Relaxed surfaces of DyOCl (R-3m)

Miller indices refer to the conventional cell with roughly a = 3.8 Å, c = 28.7 Å. A slab's termination, or an adsorbate's site, needn't be the most stable one. Unless it was free, the lattice is the bulk crystal's, which may come from another functional.

A (0001) slab (4 Cl, 4 Dy and 4 O atoms), relaxed in r2SCAN:
12
Lattice="3.7894 0 0 -1.8947 3.2817 0 0 0 31.2129" pbc="T T F"
Cl 0 0 7.67
Dy 1.895 1.094 9.397
O 0 2.188 9.976
O 1.895 1.094 11.66
Dy 0 2.188 12.239
Cl 0 0 13.966
Cl 0 2.188 17.247
Dy 0 0 18.974
O 1.895 1.094 19.552
O 0 0 21.237
Dy 1.895 1.094 21.816
Cl 0 2.188 23.543

A (02-27) slab (14 Cl, 14 Dy and 14 O atoms), relaxed in r2SCAN:
42
Lattice="3.7894 0 0 1.8947 20.6275 0 0 0 26.1225" pbc="T T F"
Cl 1.895 7.39 7.429
O 3.789 4.007 7.905
Dy 1.895 3.099 8.548
Cl 1.895 16.569 8.527
Cl 3.789 1.003 8.692
Dy 3.789 5.974 8.736
O 3.789 13.255 9.318
O 1.895 5.082 9.576
Dy 1.895 12.413 10.031
Dy 3.789 15.293 9.959
Cl 3.789 10.32 10.353
O 1.895 2.608 10.741
O 1.895 14.48 10.883
Dy 3.789 1.616 11.445
Cl 3.789 6.698 11.423
Dy 1.895 4.656 11.745
Cl 3.789 20.193 11.658
O 1.895 12.119 12.256
O 3.789 3.656 12.463
Cl 3.789 16.28 12.562
Dy 3.789 11.197 13.044
Dy 1.895 14.262 13.079
Cl 1.895 9.18 13.56
O 3.789 1.176 13.66
O 3.789 13.34 13.867
Dy 1.895 0.176 14.378
Cl 1.895 5.266 14.465
Dy 3.789 3.216 14.678
Cl 1.895 18.762 14.7
O 3.789 10.98 15.239
O 1.895 2.224 15.382
Cl 1.895 15.139 15.769
Dy 3.789 13.047 16.091
Dy 1.895 10.167 16.164
O 3.789 20.378 16.547
O 1.895 12.205 16.805
Cl 3.789 3.829 17.43
Dy 1.895 19.485 17.387
Dy 1.895 1.733 17.575
Cl 3.789 8.891 17.595
O 3.789 0.825 18.217
Cl 3.789 18.07 18.694

A (10-14) slab (10 Cl, 10 Dy and 10 O atoms), relaxed in r2SCAN:
30
Lattice="3.7894 0 0 0 10.529 0 0 0 32.881" pbc="T T F"
Cl 0 4.331 7.495
Dy 1.895 4.37 9.407
O 1.895 2.461 10.355
O 0 4.431 10.637
Cl 1.895 6.901 10.611
Dy 0 2.347 11.458
Dy 0 5.782 12.378
Cl 1.895 1.091 13.141
O 0 3.686 13.265
O 1.895 5.67 13.599
Cl 0 8.231 13.703
Dy 1.895 3.565 14.477
Dy 1.895 7.048 15.389
Cl 0 2.401 16.164
O 1.895 4.956 16.265
O 0 6.937 16.615
Cl 1.895 9.492 16.717
Dy 0 4.845 17.492
Dy 0 8.328 18.404
Cl 1.895 3.662 19.178
O 0 6.223 19.282
O 1.895 8.207 19.616
Cl 0 0.273 19.74
Dy 1.895 6.111 20.503
Dy 1.895 9.545 21.423
O 1.895 7.462 22.244
Cl 0 4.992 22.27
O 0 9.432 22.526
Dy 0 7.523 23.474
Cl 1.895 7.562 25.386

A (0 1 -1 11) slab (12 Cl, 12 Dy and 12 O atoms), relaxed in r2SCAN:
36
Lattice="3.7894 0 0 1.8947 15.3787 0 0 0 28.4408" pbc="T T F"
Cl 3.789 7.112 7.698
O 3.789 10.151 8.337
Dy 1.895 9.055 8.508
Cl 1.895 13.386 9.426
Cl 1.895 4.508 9.725
Dy 3.789 11.546 9.956
O 1.895 7.635 10.249
O 1.895 10.367 10.313
Dy 3.789 6.43 10.437
Cl 3.789 1.905 11.712
Dy 1.895 9.017 12.06
O 3.789 5.042 12.225
O 3.789 7.8 12.256
Dy 1.895 3.82 12.424
Cl 3.789 10.989 12.688
Cl 3.789 14.67 13.673
Dy 3.789 6.407 14.032
O 1.895 2.43 14.212
O 1.895 5.19 14.228
Dy 3.789 1.214 14.409
Cl 1.895 8.329 14.768
Cl 1.895 12.01 15.753
Dy 1.895 3.8 16.017
O 3.789 2.579 16.216
O 1.895 15.199 16.185
Dy 3.789 13.983 16.381
Cl 3.789 5.715 16.729
Dy 3.789 1.191 18.003
O 3.789 12.633 18.127
O 3.789 15.364 18.192
Dy 1.895 11.453 18.485
Cl 1.895 3.112 18.716
Cl 3.789 9.613 19.015
Dy 3.789 13.944 19.933
O 1.895 12.848 20.104
Cl 3.789 0.509 20.743
